Relaxed structures from a DFT study of B on Si's site next to B on Si's site in SiC (P63mc); 4H polytype, on the Si site with 4 C at 1.89 to 1.90 Å

They can include metastable forms, forms that only their symmetry keeps from distorting, and reference structures, such as a clean host or a free molecule. Many lattices were held, and may come from another functional. Learned potentials proposed many of the starting structures, and made any amorphous part.

A supercell with the defect (2 B, 80 C and 78 Si atoms), relaxed in r2SCAN:
160
Lattice="-6.1558 10.6622 0 7.6948 -2.6655 -10.0772 -12.3116 -5.3311 0" pbc="T T T"
Si -3.062 -5.339 -10.068
Si -1.534 -2.667 -10.076
Si -7.676 2.656 -10.068
Si -0.02 5.324 -10.071
Si 0.043 -5.341 -10.035
Si -1.559 2.654 -10.038
Si -3.114 5.324 -10.044
C -6.148 -5.336 -8.193
C -3.04 -5.34 -8.18
C -7.705 -2.676 -8.193
C -4.615 -2.67 -8.191
C 4.61 -2.672 -8.195
C -1.548 -2.649 -8.188
C 1.538 -2.644 -8.193
C -9.25 -0.004 -8.188
C -6.178 -0.039 -8.2
C -3.121 0.041 -8.199
C -0.005 0.015 -8.193
C 3.076 0.004 -8.195
C -4.417 2.247 -8.215
C -10.763 2.659 -8.188
C -7.644 2.659 -8.183
C 1.516 2.666 -8.189
C -0.05 5.315 -8.183
C -1.638 2.617 -8.142
C -6.033 5.298 -8.128
C -3.212 5.29 -8.133
Si -4.6 -6.224 -7.558
Si -6.161 -3.556 -7.558
Si -3.074 -3.555 -7.554
Si -7.72 -0.905 -7.556
Si -4.628 -0.881 -7.557
Si 1.533 -0.87 -7.557
Si 4.614 -0.888 -7.559
Si -9.217 1.773 -7.556
Si -0.044 1.79 -7.551
Si 3.061 1.778 -7.558
Si 1.509 4.441 -7.557
Si -3.094 7.118 -7.552
Si -0.007 7.098 -7.56
Si 0.01 -3.527 -7.545
Si -1.546 -0.839 -7.549
Si -6.123 1.729 -7.54
B -3.032 1.891 -7.498
Si -7.633 4.439 -7.538
Si -1.62 4.415 -7.538
B -4.616 4.864 -7.416
C -3.067 1.799 -5.789
C -4.62 4.51 -5.812
C -7.694 -6.213 -5.664
C -9.235 -3.55 -5.661
C -6.156 -3.551 -5.663
C -3.08 -3.548 -5.661
C -10.778 -0.887 -5.661
C -7.698 -0.89 -5.661
C -4.622 -0.883 -5.668
C -1.543 -0.872 -5.665
C 1.537 -0.877 -5.66
C -12.313 1.78 -5.666
C -9.229 1.776 -5.663
C -6.154 1.78 -5.668
C 0.001 1.784 -5.657
C -10.77 4.444 -5.664
C -7.694 4.445 -5.654
C -1.545 4.45 -5.654
C -6.164 7.131 -5.659
C -3.081 7.127 -5.665
Si -3.083 0.041 -5.081
Si -4.593 2.697 -5.143
Si -1.553 2.663 -5.065
Si -6.155 5.341 -5.058
Si -3.083 5.34 -5.062
Si -9.231 -5.324 -5.033
Si -6.153 -5.328 -5.041
Si -10.774 -2.663 -5.034
Si -7.695 -2.667 -5.033
Si -4.618 -2.658 -5.039
Si -1.548 -2.649 -5.036
Si -9.236 -0.002 -5.036
Si -6.155 0.003 -5.039
Si -0.002 0.012 -5.034
Si -10.77 2.665 -5.045
Si -7.691 2.667 -5.039
Si -9.233 5.335 -5.038
Si -0.005 5.332 -5.041
Si -4.62 8.01 -5.034
Si -1.539 8.003 -5.044
C -4.62 -2.664 -3.151
C -12.312 -0.002 -3.151
C -6.157 0.003 -3.154
C -3.08 0.013 -3.173
C -13.855 2.663 -3.158
C -10.769 2.661 -3.157
C -7.694 2.666 -3.154
C -4.611 2.687 -3.215
C -1.542 2.664 -3.164
C -9.235 5.332 -3.151
C -6.155 5.337 -3.164
C -3.088 5.333 -3.168
C -9.226 -5.329 -3.139
C -10.767 -2.667 -3.141
C -7.69 -2.672 -3.14
C -9.233 -0.006 -3.144
C 0.002 0.001 -3.145
C -12.307 5.328 -3.15
C -7.703 8.003 -3.145
C -4.621 8.001 -3.147
Si -10.768 -4.444 -2.512
Si -7.681 -4.448 -2.501
Si -12.312 -1.783 -2.524
Si -9.224 -1.784 -2.503
Si -6.154 -1.774 -2.516
Si -3.089 -1.769 -2.519
Si -13.855 0.882 -2.532
Si -10.772 0.885 -2.52
Si -7.694 0.891 -2.52
Si -4.615 0.907 -2.55
Si -1.541 0.891 -2.527
Si -12.312 3.545 -2.539
Si -15.39 3.553 -2.518
Si -9.233 3.555 -2.52
Si -6.149 3.558 -2.542
Si -3.079 3.555 -2.541
Si -10.769 6.221 -2.515
Si -7.7 6.22 -2.516
Si -4.62 6.221 -2.524
Si -6.162 8.887 -2.514
C -12.316 3.52 -0.653
C -10.758 -4.451 -0.615
C -12.302 -1.787 -0.623
C -9.208 -1.792 -0.598
C -6.154 -1.769 -0.625
C -13.855 0.873 -0.634
C -10.77 0.881 -0.621
C -7.695 0.892 -0.626
C -4.616 0.898 -0.644
C -1.537 0.882 -0.628
C -15.391 3.547 -0.623
C -3.078 3.549 -0.638
C -9.239 3.554 -0.627
C -6.155 3.555 -0.639
C -13.816 6.202 -0.584
C -10.769 6.219 -0.619
C -7.709 6.211 -0.614
C -4.622 6.216 -0.627
C -9.257 8.879 -0.611
C -6.166 8.879 -0.619
Si -12.311 -0.008 -0.003
Si -6.154 0.01 -0.009
Si -3.084 -0.001 -0.009
Si -13.858 2.646 -0.012
Si -10.776 2.67 -0.004
Si -7.697 2.671 -0.006
Si -4.619 2.669 -0.01
Si -1.537 2.66 -0.007
Si -12.261 5.287 0.001
Si -6.165 5.33 -0.001
Si -3.085 5.321 -0.007
Si -4.625 7.99 0
Si -6.152 10.656 0
